Relaxed structures: P21/m ZrSe3(001) on I-4 Cu2ZnSnS4(100)

3 cells of ZrSe3(001) on 1 of Cu2ZnSnS4(100), with [100] along [010]; the film is strained by −0.4% and −4.6% in the plane and +2.7% along its normal. The learned potential PET-MAD placed the film on the substrate, for up to three pairs of terminations. DFT then relaxed up to 6 Å on each side of the interface, with the rest of the substrate held and the rest of the film rigid, and the same atoms of each slab alone.

The interface (18 Cu, 36 S, 54 Se, 9 Sn, 9 Zn and 18 Zr atoms), relaxed in r2SCAN+rVV10:
144
Lattice="5.3958 0 0 0 10.7689 0 0 0 67.2" pbc="T T F"
S 3.938 6.584 6.916
S 1.429 9.623 6.852
Sn 2.661 8.156 8.165
Zn 5.148 5.97 8.616
Cu 0.255 10.191 8.558
Cu 2.686 2.675 9.383
S 1.24 1.166 9.71
S 4.138 4.163 9.762
S 4.058 9.38 9.84
S 1.423 6.748 9.86
Cu 2.729 5.372 11.137
Cu 0.019 8.05 11.12
Zn 2.709 10.719 11.134
Sn 0.029 2.676 11.225
S 4.102 6.687 12.436
S 1.262 9.462 12.474
S 3.975 1.28 12.599
S 1.463 4.11 12.57
Cu 0 0 13.863
Cu 2.698 2.692 13.863
Zn 0 5.385 13.863
Sn 2.698 8.077 13.863
S 1.393 1.3 15.133
S 3.968 4.085 15.168
S 1.305 6.684 15.29
S 4.125 9.469 15.255
Zn 2.698 0 16.561
Sn 0 2.692 16.561
Cu 2.698 5.385 16.561
Cu 0 8.077 16.561
S 4.091 6.684 17.831
S 1.27 9.469 17.866
S 4.003 1.3 17.988
S 1.428 4.085 17.953
Cu 0 0 19.259
Cu 2.698 2.692 19.259
Zn 0 5.385 19.259
Sn 2.698 8.077 19.259
S 1.393 1.3 20.529
S 3.968 4.085 20.564
S 1.305 6.684 20.686
S 4.125 9.469 20.651
Zn 2.698 0 21.956
Sn 0 2.692 21.956
Cu 2.698 5.385 21.956
Cu 0 8.077 21.956
S 4.091 6.684 23.227
S 1.428 4.085 23.349
S 1.27 9.469 23.262
S 4.003 1.3 23.384
Cu 0 0 24.654
Cu 2.698 2.692 24.654
Zn 0 5.385 24.654
Sn 2.698 8.077 24.654
S 1.43 1.274 25.923
S 3.928 4.116 25.945
S 4.137 9.464 26.045
S 1.289 6.688 26.082
Sn 5.35 2.66 27.272
Cu 2.648 5.356 27.384
Cu 5.371 8.055 27.398
Zn 2.704 10.724 27.399
S 3.962 6.753 28.641
S 1.245 4.135 28.743
S 1.347 9.371 28.67
S 4.165 1.175 28.833
Cu 2.715 2.68 29.183
Zn 0.24 5.951 29.852
Cu 5.164 10.188 29.938
Sn 2.743 8.159 30.351
S 1.47 6.547 31.547
S 3.944 9.685 31.641
Se 0.026 0.928 34.532
Se 0.059 4.535 34.5
Se 2.383 0.943 34.572
Se 2.414 4.532 34.61
Se 0.014 8.11 34.601
Se 2.37 8.121 34.582
Zr 1.19 2.733 36.236
Zr 1.194 9.914 36.249
Zr 1.198 6.326 36.254
Se 3.893 2.733 37.195
Se 3.896 6.322 37.203
Se 3.893 9.915 37.201
Se 1.193 0.945 38.276
Se 1.192 4.521 38.277
Se 1.196 8.121 38.285
Zr 3.894 0.938 39.229
Zr 3.894 4.528 39.229
Zr 3.894 8.118 39.229
Se 5.053 2.645 40.947
Se 2.711 2.827 40.914
Se 5.053 6.234 40.947
Se 2.711 6.416 40.914
Se 5.053 9.824 40.947
Se 2.711 10.006 40.914
Se 1.272 1.035 44.245
Se 1.272 4.625 44.245
Se 1.272 8.214 44.245
Se 3.612 0.843 44.28
Se 3.612 4.433 44.28
Se 3.612 8.022 44.28
Zr 2.429 2.733 45.968
Zr 2.429 6.323 45.968
Zr 2.429 9.912 45.968
Se 5.128 2.735 46.915
Se 5.128 6.324 46.915
Se 5.128 9.914 46.915
Se 2.425 0.939 47.996
Se 2.425 4.529 47.996
Se 2.425 8.119 47.996
Zr 5.122 0.938 48.946
Zr 5.122 4.528 48.946
Zr 5.122 8.118 48.946
Se 3.94 2.827 50.631
Se 3.94 6.416 50.631
Se 3.94 10.006 50.631
Se 0.886 2.645 50.664
Se 0.886 6.234 50.664
Se 0.886 9.824 50.664
Se 4.841 0.843 53.998
Se 2.5 1.035 53.962
Se 4.841 4.433 53.998
Se 2.5 4.625 53.962
Se 4.841 8.022 53.998
Se 2.5 8.214 53.962
Zr 3.658 2.733 55.685
Zr 3.658 6.323 55.685
Zr 3.658 9.912 55.685
Se 0.962 2.736 56.64
Se 0.962 6.326 56.64
Se 0.962 9.915 56.64
Se 3.658 0.939 57.701
Se 3.658 4.528 57.701
Se 3.658 8.118 57.701
Zr 0.962 0.94 58.669
Zr 0.962 4.53 58.669
Zr 0.962 8.12 58.669
Se 2.134 2.744 60.355
Se 5.183 2.726 60.352
Se 2.134 6.334 60.355
Se 5.183 6.316 60.352
Se 2.134 9.924 60.355
Se 5.183 9.906 60.352

The strained slab of P21/m ZrSe3(001) alone (54 Se and 18 Zr atoms), relaxed in r2SCAN+rVV10:
72
Lattice="5.3958 0 0 0 10.7689 0 0 0 40.32" pbc="T T F"
Se 0.014 0.94 7.269
Se 2.372 0.938 7.268
Se 0.014 4.529 7.269
Se 2.372 4.528 7.268
Se 0.014 8.119 7.269
Se 2.372 8.117 7.268
Zr 1.193 2.733 8.947
Zr 1.193 6.323 8.947
Zr 1.193 9.913 8.947
Se 3.892 2.733 9.904
Se 3.892 6.323 9.904
Se 3.892 9.913 9.904
Se 1.193 0.939 10.981
Se 1.193 4.529 10.981
Se 1.193 8.118 10.981
Zr 3.892 0.938 11.931
Zr 3.892 4.528 11.931
Zr 3.892 8.118 11.931
Se 5.051 2.645 13.649
Se 2.709 2.827 13.616
Se 5.051 6.235 13.649
Se 2.709 6.417 13.616
Se 5.051 9.824 13.649
Se 2.709 10.006 13.616
Se 1.27 1.035 16.948
Se 1.27 4.625 16.948
Se 1.27 8.214 16.948
Se 3.61 0.843 16.983
Se 3.61 4.433 16.983
Se 3.61 8.022 16.983
Zr 2.427 2.733 18.67
Zr 2.427 6.323 18.67
Zr 2.427 9.913 18.67
Se 5.126 2.735 19.617
Se 5.126 6.324 19.617
Se 5.126 9.914 19.617
Se 2.424 0.94 20.698
Se 2.424 4.529 20.698
Se 2.424 8.119 20.698
Zr 5.121 0.938 21.648
Zr 5.121 4.528 21.648
Zr 5.121 8.118 21.648
Se 3.938 2.827 23.333
Se 3.938 6.417 23.333
Se 3.938 10.006 23.333
Se 0.884 2.645 23.366
Se 0.884 6.235 23.366
Se 0.884 9.824 23.366
Se 4.839 0.843 26.7
Se 2.499 1.035 26.665
Se 4.839 4.433 26.7
Se 2.499 4.625 26.665
Se 4.839 8.022 26.7
Se 2.499 8.214 26.665
Zr 3.656 2.733 28.387
Zr 3.656 6.323 28.387
Zr 3.656 9.913 28.387
Se 0.961 2.736 29.343
Se 0.961 6.326 29.343
Se 0.961 9.916 29.343
Se 3.657 0.939 30.403
Se 3.657 4.529 30.403
Se 3.657 8.118 30.403
Zr 0.96 0.94 31.371
Zr 0.96 4.53 31.371
Zr 0.96 8.12 31.371
Se 2.133 2.744 33.057
Se 5.181 2.726 33.054
Se 2.133 6.334 33.057
Se 5.181 6.316 33.054
Se 2.133 9.924 33.057
Se 5.181 9.906 33.054

The interface (18 Cu, 36 S, 54 Se, 9 Sn, 9 Zn and 18 Zr atoms), relaxed in r2SCAN+rVV10:
144
Lattice="5.3958 0 0 0 10.7689 0 0 0 67.2" pbc="T T F"
S 1.843 4.797 7.349
S 3.369 6.274 7.452
Sn 2.123 8.341 8.563
Zn 5.387 5.524 8.738
Cu 2.264 3.329 8.938
Cu 0.347 10.395 9.328
S 1.499 1.409 9.871
S 4.068 4.079 10.024
S 4.008 9.297 10.036
S 1.252 6.74 10.247
Cu 2.706 5.37 11.342
Zn 2.773 10.751 11.335
Sn 0.036 2.68 11.426
Cu 5.345 8.118 11.489
S 4.066 6.667 12.694
S 1.294 9.521 12.704
S 4.011 1.289 12.819
S 1.458 4.083 12.802
Cu 0 0 14.099
Cu 2.698 2.692 14.099
Zn 0 5.385 14.099
Sn 2.698 8.077 14.099
S 1.393 1.3 15.369
S 3.968 4.085 15.404
S 1.305 6.684 15.526
S 4.125 9.469 15.492
Zn 2.698 0 16.797
Sn 0 2.692 16.797
Cu 2.698 5.385 16.797
Cu 0 8.077 16.797
S 4.091 6.684 18.067
S 1.27 9.469 18.102
S 4.003 1.3 18.224
S 1.428 4.085 18.19
Cu 0 0 19.495
Cu 2.698 2.692 19.495
Zn 0 5.385 19.495
Sn 2.698 8.077 19.495
S 1.393 1.3 20.765
S 3.968 4.085 20.8
S 1.305 6.684 20.922
S 4.125 9.469 20.887
Zn 2.698 0 22.193
Sn 0 2.692 22.193
Cu 2.698 5.385 22.193
Cu 0 8.077 22.193
S 4.091 6.684 23.463
S 1.27 9.469 23.498
S 4.003 1.3 23.62
S 1.428 4.085 23.585
Cu 0 0 24.89
Cu 2.698 2.692 24.89
Zn 0 5.385 24.89
Sn 2.698 8.077 24.89
S 1.374 1.322 26.134
S 3.991 4.054 26.206
S 1.309 6.675 26.306
S 4.108 9.491 26.278
Zn 2.611 0.006 27.581
Sn 0.027 2.679 27.635
Cu 2.707 5.373 27.585
Cu 5.375 8.056 27.584
S 4.073 6.673 28.81
S 1.29 9.417 28.841
S 1.456 4.108 29.011
S 3.928 1.336 29.076
Cu 4.844 10.205 29.758
Cu 3.125 3.192 30.154
Zn 0.152 5.672 30.265
Sn 3.059 8.397 30.371
S 1.482 6.962 31.541
S 4.613 3.877 31.568
Se 4.22 4.92 33.627
Se 2.06 1.569 33.904
Se 4.192 8.582 33.98
Se 4.405 1.416 34.108
Se 1.944 5.174 34.179
Se 1.848 8.756 34.219
Zr 3.17 3.293 35.686
Zr 3.131 10.513 35.738
Zr 3.093 6.984 35.833
Se 0.44 3.315 36.662
Se 0.386 6.878 36.668
Se 0.419 10.488 36.693
Se 3.105 1.525 37.761
Se 3.124 5.085 37.763
Se 3.103 8.732 37.814
Zr 0.407 1.515 38.717
Zr 0.407 5.104 38.717
Zr 0.407 8.694 38.717
Se 1.59 3.216 40.402
Se 4.644 3.398 40.435
Se 1.59 6.806 40.402
Se 4.644 6.988 40.435
Se 1.59 10.395 40.402
Se 4.644 10.577 40.435
Se 3.029 1.418 43.734
Se 3.029 5.008 43.734
Se 3.029 8.598 43.734
Se 0.689 1.61 43.769
Se 0.689 5.2 43.769
Se 0.689 8.79 43.769
Zr 1.872 3.31 45.456
Zr 1.872 6.899 45.456
Zr 1.872 10.489 45.456
Se 4.569 3.308 46.404
Se 4.569 6.898 46.404
Se 4.569 10.488 46.404
Se 1.875 1.514 47.484
Se 1.875 5.103 47.484
Se 1.875 8.693 47.484
Zr 4.574 1.515 48.434
Zr 4.574 5.104 48.434
Zr 4.574 8.694 48.434
Se 0.361 3.216 50.119
Se 0.361 6.806 50.119
Se 0.361 10.395 50.119
Se 3.415 3.398 50.152
Se 3.415 6.988 50.152
Se 3.415 10.577 50.152
Se 1.8 1.418 53.451
Se 4.856 1.61 53.486
Se 1.8 5.008 53.451
Se 4.856 5.2 53.486
Se 1.8 8.598 53.451
Se 4.856 8.79 53.486
Zr 0.643 3.31 55.173
Zr 0.643 6.899 55.173
Zr 0.643 10.489 55.173
Se 3.338 3.307 56.129
Se 3.338 6.896 56.129
Se 3.338 10.486 56.129
Se 0.642 1.514 57.19
Se 0.642 5.104 57.19
Se 0.642 8.694 57.19
Zr 3.339 1.513 58.157
Zr 3.339 5.103 58.157
Zr 3.339 8.692 58.157
Se 2.166 3.298 59.843
Se 4.513 3.316 59.84
Se 2.166 6.888 59.843
Se 4.513 6.906 59.84
Se 2.166 10.478 59.843
Se 4.513 10.496 59.84
